Relaxed structures: amorphous SiO2/HfO2 with an oxide layer of 50% B and 50% Pb

Each slab has the added oxide between SiO2 below and HfO2 above. Learned potentials melted, quenched and relaxed it. DFT then relaxed only its middle, for up to 12 steps.

A slab (B4Hf24O106Pb4Si24), relaxed in r2SCAN:
162
Lattice="10.5 0 0 0 10.5 0 0 0 29" pbc="T T F"
O 8.34 2.939 5.086
O 9.342 5.638 5.325
O 2.795 9.296 5.516
O 0.24 7.899 5.649
O 4.373 0.968 5.674
O 0.444 3.66 5.684
Si 9.357 4.074 5.772
O 2.63 5.498 5.79
O 7.881 7.636 6.046
O 5.598 9.187 6.096
O 5.832 3.13 6.214
Si 9.432 7.019 6.193
Si 4.148 9.952 6.221
O 2.979 3.093 6.29
Si 1.805 4.212 6.415
O 5.072 6.774 6.383
Si 1.552 8.604 6.388
Si 4.413 2.364 6.522
Si 7.42 2.819 6.494
Si 6.339 7.835 6.66
Si 3.541 6.37 6.838
O 8.438 3.956 7.17
O 2.469 7.542 7.253
O 0.802 9.751 7.252
O 7.462 1.465 7.427
O 9.897 6.681 7.733
O 3.784 10.035 7.814
O 1.189 4.68 7.872
O 4.423 2.023 8.11
O 3.766 5.393 8.113
O 6.7 7.83 8.238
Si 0.62 0.262 8.491
O 9.77 1.144 8.478
O 1.883 1.278 8.492
Si 3.447 0.871 8.675
Si 0.252 5.694 8.733
Si 8.202 1.289 8.882
O 7.742 10.357 9.464
O 9.829 4.673 9.628
Si 4.366 5.385 9.615
Si 6.86 7.258 9.718
O 0.594 9.763 9.747
O 5.859 5.976 9.766
O 0.964 6.592 9.897
O 8.319 6.658 9.949
O 7.82 2.372 10.025
O 3.633 0.528 10.234
O 4.236 3.877 10.236
O 3.546 6.376 10.595
Si 8.91 5.402 10.748
O 6.795 8.425 10.848
Si 7.639 9.844 11.008
Si 0.323 9.74 11.33
O 7.769 4.514 11.409
Si 7.479 2.917 11.526
Si 0.73 6.756 11.512
O 9.215 9.805 11.577
Si 3.025 0.572 11.734
Si 4.404 3.369 11.781
O 6.823 0.326 11.937
O 1.401 0.369 11.889
O 9.848 6.025 11.921
O 0.801 8.31 11.916
O 5.918 2.867 12.014
O 3.433 2.114 12.23
Si 3.426 6.177 12.186
O 1.839 6.03 12.467
O 3.722 9.849 12.526
O 8.455 2.402 12.684
O 4.109 4.749 12.656
O 4.039 7.446 12.952
B 4.461 8.793 13.062
O 5.521 9.009 13.824
B 8.99 2.45 13.958
Pb 6.311 0.541 14.056
O 10.175 1.924 14.206
O 8.165 2.996 14.975
Pb 5.74 6.071 15.194
O 2.26 9.207 15.222
Pb 1.478 2.302 15.337
Pb 1.972 6.001 15.689
O 4.296 4.613 15.935
B 1.056 9.291 15.945
O 4.393 0.285 15.967
O 0.536 4.28 15.983
Si 3.655 9.356 16.047
O 4.466 7.94 16.073
O 0.343 8.171 16.201
B 8.25 2.522 16.261
O 0.713 10.487 16.501
O 8.392 1.21 16.556
O 8.273 3.37 17.362
O 5.95 6.057 17.622
O 5.824 2.535 17.652
O 8.716 6.073 17.692
O 3.216 9.371 17.674
O 0.367 2.443 17.806
O 3.267 2.505 17.792
Hf 10.102 4.379 17.807
O 0.756 6.091 17.762
Hf 9.849 0.674 17.87
Hf 4.606 4.244 17.904
O 3.374 6.096 17.869
O 8.807 9.39 17.869
O 5.807 9.518 17.916
Hf 4.765 0.873 18.011
Hf 9.902 7.657 18.001
Hf 4.797 7.693 18.167
Hf 7.293 2.651 19.213
O 0.941 0.563 19.306
Hf 1.945 2.478 19.274
Hf 2.069 6.012 19.345
Hf 7.381 5.972 19.255
O 0.942 7.977 19.311
Hf 7.312 9.547 19.292
O 0.94 4.267 19.418
O 6.147 4.309 19.437
Hf 2.18 9.534 19.403
O 6.242 0.865 19.485
O 8.735 0.909 19.611
O 6.276 7.715 19.565
O 3.51 0.731 19.708
O 3.428 4.287 19.712
O 8.729 4.266 19.704
O 8.765 7.692 19.765
O 3.505 7.805 19.794
O 2.339 2.533 21.405
O 7.591 2.533 21.395
O 2.341 6.032 21.407
O 7.592 6.032 21.395
O 2.339 9.534 21.406
O 7.59 9.534 21.396
O 4.865 2.528 21.601
O 10.118 2.53 21.596
O 4.866 6.027 21.599
O 10.119 6.03 21.594
O 4.865 9.528 21.601
O 10.117 9.528 21.597
Hf 3.752 0.779 21.893
Hf 9.004 0.779 21.881
Hf 3.752 4.278 21.892
Hf 9.004 4.279 21.88
Hf 3.754 7.778 21.891
Hf 9.005 7.778 21.88
Hf 1.087 2.528 22.988
Hf 6.341 2.527 22.982
Hf 1.087 6.028 22.988
Hf 6.341 6.027 22.982
Hf 1.087 9.527 22.988
Hf 6.341 9.527 22.983
O 2.382 0.782 23.365
O 5.195 0.778 23.414
O 7.634 0.781 23.353
O 10.441 0.778 23.408
O 2.381 4.279 23.364
O 5.194 4.278 23.413
O 7.634 4.28 23.351
O 10.44 4.28 23.41
O 2.382 7.781 23.362
O 5.194 7.777 23.413
O 7.633 7.78 23.35
O 10.44 7.777 23.41

A slab (B4Hf24O106Pb4Si24), relaxed in r2SCAN:
162
Lattice="10.5 0 0 0 10.5 0 0 0 29" pbc="T T F"
O 6.88 1.986 5.183
O 9.453 3.037 5.172
O 0.9 5.006 5.276
O 8.8 5.603 5.397
O 7.811 8.13 5.418
O 8.746 0.333 5.556
O 3.539 5.602 5.574
O 6.226 5.941 5.676
O 4.389 0.881 5.835
Si 8.409 1.913 5.758
Si 9.922 4.499 5.792
O 1.839 7.519 5.787
O 4.967 3.49 5.881
Si 2.026 5.938 6.04
Si 7.684 6.596 6.019
Si 5.539 1.998 6.105
O 10.185 8.838 6.105
O 2.057 10.131 6.087
Si 4.941 5.082 6.192
Si 8.664 9.329 6.166
Si 1.22 8.806 6.529
Si 3.386 0.126 6.876
O 8.416 2.32 7.33
O 10.035 4.465 7.421
O 1.813 5.718 7.641
O 7.998 6.759 7.634
O 3.985 9.291 7.562
O 5.978 1.661 7.651
O 8.048 9.364 7.686
O 4.933 5.23 7.796
O 3.024 1.074 8.12
O 1.68 3.224 8.218
O 1.264 8.725 8.151
Si 0.859 4.606 8.335
O 5.887 7.891 8.345
Si 7.259 2.281 8.445
Si 7.469 8.053 8.486
O 4.179 3.204 8.905
Si 4.512 8.521 8.863
O 6.729 3.722 9.098
Si 5.205 4.343 9.08
Si 2.876 2.332 9.176
O 9.89 10.388 9.402
Si 0.627 9.334 9.492
O 3.552 7.393 9.564
O 7.76 1.4 9.688
O 0.319 5.027 9.769
O 8.005 7.772 10.027
O 4.898 9.499 10.099
Si 9.159 0.987 10.347
O 0.101 8.03 10.273
O 3.76 1.366 10.417
O 4.771 5.218 10.445
O 1.69 10.08 10.445
O 2.137 3.012 10.542
O 10.117 2.257 10.589
Si 3.651 6.434 10.866
Si 9.275 7.556 11.028
Si 4.479 0.178 11.125
Si 0.641 5.331 11.291
O 2.14 5.992 11.368
Si 0.933 2.62 11.466
O 9.785 6.15 11.708
O 8.87 0.428 11.832
O 5.859 0.533 11.931
Si 1.888 10.392 12.026
O 4.364 6.967 12.215
O 0.608 4.011 12.289
O 3.448 10.142 12.325
O 1.308 1.371 12.448
O 8.965 8.39 12.376
Pb 5.947 5.499 12.664
O 0.998 9.343 12.874
B 6.158 1.292 13.004
B 8.486 0.46 13.134
Si 10.04 8.967 13.449
O 7.407 1.156 13.588
O 5.282 2.181 13.567
O 9.258 10.27 14.055
O 4.395 4.897 14.275
Pb 2.934 6.623 14.536
O 10.408 7.787 14.482
O 6.939 4.185 14.973
Hf 5.088 3.249 15.167
Pb 0.682 3.107 15.593
B 8.012 4.254 15.76
O 0.951 5.385 15.794
O 3.394 2.602 16.139
Hf 9.885 6.907 16.104
O 4.789 0.107 16.251
O 6.375 1.888 16.326
O 8.714 3.176 16.267
O 8.38 5.52 16.296
B 5.938 0.649 16.646
O 8.673 8.378 16.555
O 3.332 6.549 16.812
Hf 3.262 0.977 17.349
O 1.382 0.474 17.601
Hf 1.933 5.517 17.719
O 0.648 7.182 17.682
O 6.732 0.154 17.758
O 0.98 3.675 17.774
O 6.115 3.959 17.764
O 6.258 7.344 17.779
Hf 7.709 2.426 17.959
Hf 7.688 8.759 18.19
Hf 7.241 5.644 18.265
O 9.404 1.698 18.749
O 3.943 9.922 18.66
O 8.568 4.107 18.847
O 4.145 1.963 18.863
Pb 4.261 7.544 18.907
O 3.441 4.871 18.975
O 8.589 6.954 18.975
O 9.385 9.355 19.14
Hf 0.349 0.292 19.28
Hf 10.428 3.562 19.436
Hf 4.944 3.788 19.464
Hf 10.426 7.54 19.534
Hf 5.412 0.315 19.558
O 0.816 5.549 19.747
O 6.545 2.096 19.818
O 6.496 9.17 19.941
O 1.156 2.03 20.02
O 6.239 5.397 19.952
O 1.262 9.022 19.967
O 5.197 0.293 21.601
O 10.446 0.291 21.598
O 5.196 3.791 21.602
O 10.445 3.786 21.593
O 5.196 7.291 21.601
O 10.444 7.289 21.594
O 2.477 0.289 21.792
O 7.726 0.295 21.796
O 2.476 3.792 21.789
O 7.725 3.793 21.795
O 2.475 7.29 21.793
O 7.725 7.294 21.801
Hf 1.361 2.04 22.075
Hf 6.611 2.043 22.085
Hf 1.363 5.539 22.076
Hf 6.613 5.543 22.086
Hf 1.363 9.04 22.077
Hf 6.614 9.044 22.084
Hf 3.949 0.29 23.184
Hf 9.2 0.293 23.184
Hf 3.947 3.79 23.184
Hf 9.201 3.79 23.182
Hf 3.949 7.289 23.185
Hf 9.203 7.291 23.185
O 2.804 2.043 23.6
O 5.246 2.04 23.561
O 8.055 2.044 23.609
O 10.498 2.041 23.554
O 2.804 5.54 23.606
O 5.247 5.542 23.56
O 8.057 5.541 23.611
O 10.499 5.538 23.55
O 2.804 9.041 23.607
O 5.247 9.04 23.557
O 8.057 9.047 23.611
O 10.499 9.036 23.553

A slab (B4Hf24O106Pb4Si24), relaxed in r2SCAN:
162
Lattice="10.5 0 0 0 10.5 0 0 0 30" pbc="T T F"
O 8.882 0.385 5.466
O 0.942 1.291 5.559
O 3.593 0.827 5.693
O 0.524 9.231 5.688
O 6.196 0.616 5.778
O 0.556 6.672 5.92
Si 10.387 0.167 6.046
O 2.601 3.229 6.201
Si 7.65 1.052 6.311
Si 2.325 1.642 6.302
O 7.774 2.646 6.259
O 9.667 4.363 6.417
O 2.803 8.039 6.425
Si 1.197 8.036 6.541
O 5.389 7.23 6.608
Si 4.857 0.524 6.676
O 7.023 5.058 6.681
Si 8.195 3.984 7.038
O 4.294 5.002 7.013
Si 0.125 5.529 6.986
Si 5.708 5.776 7.269
Si 4.173 8.086 7.285
Si 2.924 4.26 7.416
O 4.696 9.592 7.378
O 1.544 5.079 7.646
O 10.269 0.291 7.656
O 7.701 0.554 7.863
O 2.305 1.253 7.905
O 4.858 1.587 7.934
O 9.619 6.216 8.08
O 0.794 8.129 8.138
O 8.339 3.732 8.634
O 8.791 8.791 8.56
Si 8.999 10.402 8.566
Si 3.509 1.893 8.812
O 3.242 3.494 8.821
O 3.883 7.493 8.779
Si 9.894 7.629 8.817
O 5.988 5.991 8.857
Si 4.877 6.663 9.793
O 9.17 0.33 10.116
Si 8.565 3.989 10.207
O 3.527 1.371 10.294
O 10.186 4.063 10.384
O 10.065 7.513 10.42
O 4.117 5.521 10.643
O 5.657 7.672 10.808
O 8.123 2.58 11.002
O 7.711 5.08 10.988
O 1.843 6.558 11.134
Pb 3.306 9.895 11.094
Si 9.041 1.3 11.393
O 2.091 3.864 11.389
Si 2.779 5.318 11.548
Si 0.528 3.45 11.63
Si 0.661 7.566 11.613
O 0.044 1.859 11.766
O 1.206 9.056 11.934
Si 5.797 7.789 12.404
O 8.232 0.607 12.648
Pb 6.769 4.124 12.719
O 6.938 8.839 12.768
O 0.156 4.194 12.973
O 0.052 6.98 12.992
O 4.29 8.117 13.03
O 3.088 0.539 13.111
O 3.264 5.534 13.104
O 5.81 6.352 13.241
Si 7.131 10.27 13.526
O 5.648 0.403 13.707
Si 4.213 6.641 13.813
O 8.522 4.593 14.061
Pb 1.232 9.982 14.114
B 9.94 4.16 14.161
Si 4.121 0.522 14.358
Si 0.185 6.804 14.586
O 10.056 2.897 14.86
O 7.712 10.023 15.006
O 0.046 5.252 15.109
O 9.188 7.367 15.097
O 1.36 7.699 15.22
O 3.926 6.737 15.343
O 3.446 9.845 15.336
O 4.095 1.685 15.5
B 9.125 2.231 15.58
O 9.447 0.913 15.879
B 8.755 10.253 15.862
O 7.973 2.814 16.044
Hf 8.426 5.221 16.03
O 6.679 5.934 16.102
B 9.167 7.883 16.389
Pb 3.507 3.971 16.622
O 9.251 9.216 16.615
Hf 2.974 7.623 16.922
Hf 3.503 0.465 17.203
O 9.104 6.94 17.348
O 2.393 2.152 17.636
O 4.407 9.063 17.639
O 1.947 9.483 17.633
O 5.503 3.817 17.665
O 1.698 6.236 17.674
Hf 6.955 2.374 17.908
O 8.03 4.513 17.871
O 4.262 6.388 17.906
O 7.6 0.325 18.003
O 5.275 1.024 17.997
Hf 6.084 5.814 18.023
O 6.823 7.819 18.279
O 9.092 2.275 18.659
Hf 5.99 9.636 18.654
Hf 8.597 7.551 19.404
O 10.041 9.037 19.394
Hf 9.045 0.45 19.519
Hf 1.526 5.736 19.544
O 3.06 0.544 19.626
Hf 1.858 2.385 19.55
O 0.47 3.84 19.634
Hf 8.956 4.134 19.602
Hf 1.556 9.524 19.579
O 2.975 4.182 19.693
O 9.98 6.076 19.689
O 0.514 0.84 19.869
O 7.074 2.76 19.9
O 7.275 5.84 19.874
O 2.449 7.674 19.856
O 7.55 9.439 20.056
O 4.99 9.412 20.702
O 4.832 5.95 21.029
O 4.817 2.402 21.123
O 8.384 0.814 21.457
O 8.357 4.164 21.542
Hf 3.766 7.622 21.542
O 8.323 7.594 21.517
Hf 3.899 0.672 21.599
O 2.408 2.351 21.598
Hf 3.911 4.178 21.598
O 2.378 5.9 21.618
O 2.459 9.465 21.634
Hf 6.798 2.422 21.895
Hf 6.798 5.926 21.894
Hf 6.798 9.423 21.898
O 5.908 0.673 22.52
O 5.91 4.173 22.512
O 5.907 7.673 22.521
O 10.383 2.413 22.551
O 10.382 5.919 22.553
O 10.382 9.417 22.562
Hf 9.32 0.671 23.267
Hf 9.322 4.171 23.254
Hf 9.32 7.671 23.263
O 2.96 0.669 23.44
O 2.962 4.173 23.439
Hf 1.634 2.418 23.487
Hf 1.635 5.92 23.489
O 2.964 7.671 23.451
Hf 1.635 9.417 23.493
O 8.106 2.421 23.614
O 8.104 5.915 23.61
O 8.103 9.417 23.62
O 0.595 0.671 24.336
O 0.595 4.166 24.327
O 0.594 7.665 24.334

A slab (B4Hf24O106Pb4Si24), relaxed in r2SCAN:
162
Lattice="10.5 0 0 0 10.5 0 0 0 29" pbc="T T F"
O 8.595 2.858 5.119
O 0.786 3.398 5.296
O 10.207 0.818 5.384
O 5.875 2.416 5.441
O 2.65 5.409 5.458
O 3.262 2.797 5.594
Si 10.053 2.413 5.722
O 3.583 8.041 5.668
O 1.741 9.798 5.66
O 4.184 0.282 5.88
Si 7.246 3.088 6.021
Si 2.167 3.931 5.999
Si 4.482 1.883 6.125
O 9.866 8.601 6.078
O 5.073 6.066 6.232
Si 0.245 10.005 6.194
O 7.181 4.684 6.303
Si 3.532 6.531 6.272
O 7.477 7.368 6.269
Si 3.209 9.513 6.255
Si 6.567 6.095 6.806
Si 8.673 8.107 7.102
O 10.048 2.59 7.332
O 7.49 2.323 7.43
O 2.063 4.099 7.633
O 4.572 2.184 7.714
O 2.935 6.519 7.792
O 0.291 10.341 7.784
O 3.147 9.309 7.858
O 8.343 9.506 7.897
Si 8.811 2.454 8.352
O 6.499 6.269 8.427
O 8.938 7.068 8.371
Si 2.335 5.307 8.704
Si 9.527 10.202 8.794
Si 4.769 1.645 9.226
O 9.002 1.153 9.265
O 8.845 3.767 9.262
Si 7.664 6.814 9.43
Si 3.458 9.352 9.407
O 4.524 0.068 9.503
O 0.969 5.703 9.476
O 6.272 1.986 9.739
O 3.403 5.003 9.912
O 4.202 8.108 10.121
O 2.005 9.429 10.102
O 7.371 8.218 10.184
O 9.926 9.488 10.17
O 3.741 2.304 10.287
O 7.743 5.663 10.571
Si 8.574 4.28 10.763
Si 0.724 9.037 11.015
Si 0.623 5.879 11.064
Si 6.841 1.737 11.241
O 0.438 7.47 11.331
O 7.37 0.199 11.372
O 7.889 2.989 11.54
O 9.94 4.83 11.452
Si 3.396 5.149 11.548
Si 7.259 9.07 11.575
Si 4.429 7.98 11.732
Si 4.007 2.251 11.897
O 1.873 5.461 11.986
O 4.328 6.39 12.046
O 5.557 1.86 12.236
O 5.819 8.648 12.188
O 3.796 3.792 12.337
O 0.974 9.892 12.381
O 3.317 8.862 12.508
O 3.07 1.109 12.56
O 8.373 8.62 12.632
Si 2.47 10.167 13.033
B 8.361 8.178 13.957
Pb 8.966 1.086 14.231
O 8.927 6.928 14.151
O 2.457 10.04 14.629
O 0.394 1.819 14.84
O 6.937 4.754 14.766
Pb 1.279 7.866 15.025
O 7.894 8.927 14.961
B 8.106 4.256 15.242
O 10.453 9.634 15.273
B 9.208 6.42 15.409
O 8.186 2.926 15.568
O 9.174 5.06 15.588
Pb 4.93 0.214 16.047
Hf 1.198 0.641 16.083
O 4.164 3.98 16.124
O 4.479 6.961 16.096
Hf 5.714 5.153 16.276
O 9.723 7.22 16.383
O 8.219 0.547 16.484
O 3.095 1.327 16.467
O 6.726 7.024 16.716
Hf 9.018 9.213 16.726
B 5.553 7.641 16.772
O 2.056 8.216 17.133
Hf 2.754 3.187 17.323
Hf 7.581 2.217 17.415
O 0.924 2.224 17.585
O 6.95 4.23 17.641
O 1.95 5.098 17.551
O 5.186 8.707 17.575
Hf 3.174 6.593 17.718
O 0.289 10.139 17.741
O 5.755 1.478 17.811
O 4.856 5.613 18.297
O 8.401 8.954 18.629
Pb 10.277 4.991 18.656
O 8.779 2.182 18.91
Hf 1.62 9.07 19.016
O 3.391 2.782 19.064
O 3.401 10.236 19.286
Hf 0.103 1.696 19.393
O 3.116 7.605 19.438
Hf 6.427 5.186 19.451
O 8.287 6.027 19.488
Hf 4.822 1.623 19.659
O 0.285 7.498 19.681
Hf 4.842 8.781 19.657
O 6.002 3.311 20.118
O 0.687 3.396 20.124
Hf 8.828 7.832 20.063
O 6.071 7.149 20.158
O 0.743 10.45 20.209
O 5.917 10.398 20.174
O 4.66 1.687 21.79
O 9.91 1.692 21.784
O 4.656 5.19 21.787
O 9.905 5.192 21.785
O 4.658 8.69 21.79
O 9.908 8.684 21.787
O 1.935 1.685 21.985
O 7.187 1.687 21.976
O 1.933 5.187 21.99
O 7.183 5.186 21.977
O 1.935 8.68 21.988
O 7.185 8.687 21.978
Hf 0.821 3.436 22.271
Hf 6.069 3.436 22.268
Hf 0.819 6.933 22.277
Hf 6.069 6.936 22.267
Hf 0.822 10.434 22.27
Hf 6.069 10.437 22.271
Hf 3.406 1.684 23.375
Hf 8.656 1.687 23.367
Hf 3.407 5.184 23.376
Hf 8.653 5.186 23.368
Hf 3.407 8.683 23.377
Hf 8.654 8.685 23.369
O 4.7 3.435 23.741
O 9.948 3.438 23.74
O 4.703 6.936 23.744
O 9.948 6.935 23.748
O 4.7 10.438 23.747
O 9.948 10.439 23.737
O 2.258 3.435 23.802
O 7.506 3.436 23.794
O 2.26 6.933 23.808
O 7.507 6.937 23.793
O 2.258 10.432 23.8
O 7.508 10.437 23.795

A slab (B4Hf24O106Pb4Si24), relaxed in r2SCAN:
162
Lattice="10.5 0 0 0 10.5 0 0 0 29" pbc="T T F"
O 2.804 2.815 5.193
O 8.186 3.61 5.174
O 5.684 2.677 5.34
O 4.209 0.537 5.403
O 9.304 6.249 5.43
O 0.268 4.088 5.514
O 7.726 0.898 5.558
O 0.856 7.983 5.615
Si 4.201 2.12 5.766
Si 7.235 2.443 5.848
Si 9.264 4.665 5.847
O 6.186 9.282 5.836
O 3.549 8.567 5.923
O 8.827 8.846 5.857
Si 1.425 3.113 6.084
Si 9.853 7.605 6.167
Si 4.667 9.713 6.224
Si 7.643 9.903 6.249
O 0.707 1.694 6.478
Si 2.077 8.446 6.599
O 1.689 9.894 7.203
O 4.124 2.274 7.371
O 8.797 4.752 7.402
O 7.365 2.613 7.471
O 1.978 3.761 7.47
Si 0.971 0.713 7.761
O 2.145 7.383 7.832
O 10.065 7.369 7.793
O 4.688 10.034 7.813
O 7.71 10.076 7.86
Si 2.926 2.761 8.338
Si 7.881 3.848 8.388
O 10.11 0.345 8.524
O 1.993 1.491 8.768
Si 0.854 7.152 8.796
O 9.105 2.89 9.243
Si 4.623 9.711 9.386
Si 7.545 9.826 9.432
O 3.545 3.597 9.537
O 7.133 4.663 9.58
Si 9.317 1.331 9.652
O 0.925 5.79 9.664
O 6.124 9.247 9.829
O 0.748 8.427 9.879
O 3.65 8.587 9.929
O 4.272 0.674 10.037
O 7.805 0.834 9.963
O 8.711 8.901 10.08
Si 10.147 9.355 10.687
O 10.189 0.527 10.863
Si 3.794 3.915 11.079
Si 6.761 4.912 11.199
Si 1.036 5.225 11.194
O 5.156 4.729 11.3
O 0.207 3.87 11.422
Si 3.879 0.862 11.592
O 2.604 4.917 11.573
O 7.069 6.407 11.797
O 3.896 2.482 11.865
O 2.54 0.054 12.037
Pb 3.044 8.266 11.971
O 7.479 3.8 12.12
O 0.423 6.339 12.173
O 10.33 8.886 12.23
O 5.05 0.08 12.396
B 0.287 2.999 12.5
O 7.165 9.05 12.64
O 7.435 1.2 12.695
O 1.448 2.544 13
O 9.617 2.525 13.032
Si 7.275 7.475 13.047
Si 8.007 2.645 13.147
Si 10.359 7.521 13.147
Si 6.496 10.464 13.132
O 8.808 7.217 13.582
Pb 1.046 0.423 13.806
O 6.054 7.281 14.131
O 0.982 7.798 14.238
Pb 3.232 3.141 14.495
O 6.171 0.028 14.689
O 7.646 2.924 14.687
O 3.91 8.283 14.823
O 2.997 0.753 14.973
B 5.259 7.971 15.042
O 2.618 5.47 15.052
O 1.342 3.524 15.66
B 1.559 4.848 15.687
Hf 4.528 0.013 15.885
Hf 2.234 7.38 15.892
O 5.722 8.502 16.21
O 0.791 5.762 16.402
O 5.254 1.836 16.482
Hf 7.265 2.771 16.641
O 1.025 8.576 16.824
O 5.803 3.981 17.089
B 4.828 3.015 17.156
Pb 0.299 1.578 17.501
O 8.752 3.783 17.594
O 3.411 7.183 17.641
O 3.63 3.112 17.714
O 3.869 10.03 17.717
Hf 10.33 5.065 18.097
O 9.096 6.746 18.07
O 9.562 10.098 18.126
Hf 5.241 8.368 18.205
O 7.394 1.725 18.36
Hf 10.475 8.31 18.483
O 1.022 3.602 18.707
O 6.246 6.843 18.668
O 6.483 9.692 18.907
O 0.961 6.425 19.044
O 1.701 1.187 19.072
Hf 2.795 3.091 19.535
Hf 8.184 10.372 19.521
Hf 8.071 3.257 19.636
Hf 2.789 6.817 19.571
O 1.583 8.776 19.619
Hf 2.966 10.281 19.575
Hf 7.824 6.443 19.657
O 6.825 4.69 19.869
O 9.361 4.888 20.01
O 3.527 4.973 20.001
O 4.124 8.43 20.025
O 4.004 1.495 20.131
O 9.004 8.452 20.086
O 9.204 1.557 20.16
O 2.796 3.214 21.736
O 8.047 3.222 21.739
O 2.801 6.72 21.735
O 8.049 6.719 21.741
O 2.799 10.225 21.739
O 8.051 10.219 21.74
O 0.075 3.22 21.936
O 5.325 3.217 21.933
O 0.077 6.718 21.929
O 5.327 6.72 21.937
O 0.077 10.219 21.937
O 5.329 10.22 21.93
Hf 4.21 1.468 22.223
Hf 9.463 1.468 22.224
Hf 4.214 4.968 22.219
Hf 9.461 4.969 22.224
Hf 4.215 8.47 22.221
Hf 9.463 8.468 22.224
Hf 1.548 3.217 23.323
Hf 6.796 3.218 23.323
Hf 1.549 6.717 23.319
Hf 6.8 6.718 23.326
Hf 1.549 10.218 23.325
Hf 6.798 10.219 23.323
O 2.842 1.47 23.699
O 5.649 1.468 23.75
O 8.09 1.471 23.694
O 0.402 4.971 23.749
O 2.843 4.968 23.689
O 5.651 4.968 23.748
O 8.092 4.97 23.699
O 0.402 8.466 23.75
O 2.843 8.47 23.691
O 8.093 8.469 23.697
O 0.4 1.469 23.751
O 5.652 8.472 23.751

A slab (B4Hf24O106Pb4Si24), relaxed in r2SCAN:
162
Lattice="10.5 0 0 0 10.5 0 0 0 29" pbc="T T F"
O 7.322 1.73 5.378
O 6.641 9.567 5.457
O 9.236 10.458 5.486
O 7.495 7.1 5.643
O 0.609 8.67 5.603
O 7.77 4.581 5.695
O 1.306 0.767 5.846
Si 7.697 0.242 5.93
O 10.034 6.24 5.909
O 4.83 7.526 6.045
O 2.22 6.694 6.103
Si 0.179 10.134 6.141
Si 6.352 8.117 6.189
O 3.028 2.708 6.316
Si 7.357 3.101 6.284
Si 8.454 5.959 6.286
O 4.219 4.967 6.406
Si 0.727 7.261 6.403
Si 3.73 6.478 6.67
O 5.844 3.1 6.901
Si 1.938 1.7 7.018
Si 4.263 3.494 7.072
O 8.655 2.882 7.213
O 7.672 0.173 7.564
O 0.671 2.4 7.819
O 6.643 8.289 7.772
O 0.143 10.117 7.771
O 8.443 6.073 7.919
O 0.541 7.594 8.004
O 2.887 0.908 8.105
O 3.634 6.554 8.267
Si 9.725 2.888 8.4
Si 7.491 9.409 8.573
O 3.903 3.24 8.665
Si 0.024 8.908 8.852
O 10.012 4.357 9.035
O 8.915 8.761 8.963
Si 3.761 1.71 9.231
O 5.068 0.782 9.345
Si 8.968 5.543 9.358
O 9.071 1.975 9.586
Si 3.626 6.566 9.832
O 6.811 9.567 9.999
O 7.735 4.908 10.225
O 4.908 5.704 10.339
O 2.285 5.804 10.31
O 0.574 9.356 10.309
O 9.722 6.552 10.409
Si 5.867 0.193 10.617
O 3.701 8.023 10.565
O 3.36 1.889 10.773
Si 8.407 1.692 11.04
O 6.812 1.388 11.134
O 1.061 1.187 11.517
O 9.148 0.364 11.587
Si 0.194 10.342 11.584
O 1.678 3.656 11.746
Si 7.771 4.481 11.802
Si 2.126 5.185 11.79
O 5.037 9.945 11.795
Si 2.258 2.163 11.912
Si 5.086 5.718 11.944
O 8.465 3.031 11.956
Si 9.899 6.484 12.037
Si 4.376 8.463 11.994
O 6.247 4.675 12.376
O 5.463 7.259 12.352
O 3.591 5.335 12.549
O 0.89 5.979 12.47
O 8.742 5.494 12.6
O 9.676 7.85 12.825
O 0.538 9.71 13.006
O 3.349 8.459 13.207
O 2.928 2.114 13.378
B 0.144 8.534 13.601
O 2.94 10.459 14.276
B 3.229 1.252 14.44
B 3.288 9.139 14.445
O 0.671 8.12 14.737
O 6.796 2.998 14.836
Pb 7.333 0.317 15.079
Pb 7.203 6.764 15.147
Pb 4.854 3.827 15.19
B 8.009 3.274 15.449
O 3.827 1.801 15.534
Pb 0.855 6.125 15.559
O 3.626 8.539 15.576
O 8.27 8.63 15.593
O 8.739 2.083 15.709
O 8.477 4.588 15.66
O 7.509 0.048 17.309
O 2.228 6.71 17.328
O 4.884 3.525 17.448
O 7.517 6.736 17.366
O 10.048 6.817 17.357
O 2.318 10.404 17.419
O 2.394 3.445 17.502
O 4.768 6.799 17.536
O 4.814 10.372 17.497
O 10.008 10.365 17.538
O 7.562 3.323 17.621
O 10.094 3.402 17.633
Hf 3.538 8.665 17.637
Hf 8.765 8.681 17.584
Hf 3.478 1.577 17.733
Hf 8.719 5.025 17.832
Hf 8.821 1.668 17.854
Hf 3.476 5.144 17.998
Hf 0.857 6.888 19.015
Hf 6.159 6.887 19.001
O 7.309 8.65 19.018
Hf 0.932 10.339 18.979
Hf 6.16 10.387 18.989
Hf 6.178 3.347 19.063
Hf 0.97 3.362 19.052
O 2.066 8.564 19.101
O 2.06 1.604 19.213
O 7.322 1.571 19.323
O 7.28 5.139 19.293
O 4.758 1.667 19.39
O 2.05 5.169 19.389
O 4.792 8.62 19.422
O 10.031 8.551 19.404
O 10.073 1.609 19.492
O 4.778 5.104 19.525
O 10.012 5.193 19.466
O 0.672 3.369 21.145
O 5.921 3.374 21.138
O 0.674 6.874 21.143
O 5.922 6.87 21.136
O 0.674 10.371 21.148
O 5.923 10.371 21.138
O 3.391 3.372 21.329
O 8.646 3.373 21.337
O 3.396 6.872 21.337
O 8.644 6.875 21.332
O 3.395 10.374 21.33
O 8.648 10.371 21.338
Hf 4.511 1.623 21.617
Hf 9.763 1.623 21.629
Hf 4.509 5.121 21.619
Hf 9.759 5.125 21.623
Hf 4.512 8.624 21.617
Hf 9.764 8.622 21.628
Hf 1.925 3.37 22.727
Hf 7.172 3.372 22.724
Hf 1.925 6.871 22.728
Hf 7.172 6.871 22.723
Hf 1.93 10.371 22.729
Hf 7.175 10.37 22.724
O 0.631 1.623 23.105
O 3.075 1.622 23.146
O 5.879 1.624 23.091
O 0.627 5.126 23.096
O 3.07 5.118 23.148
O 5.875 5.122 23.095
O 8.318 5.124 23.147
O 0.633 8.621 23.103
O 3.076 8.625 23.147
O 5.88 8.623 23.092
O 8.32 1.622 23.15
O 8.321 8.62 23.151
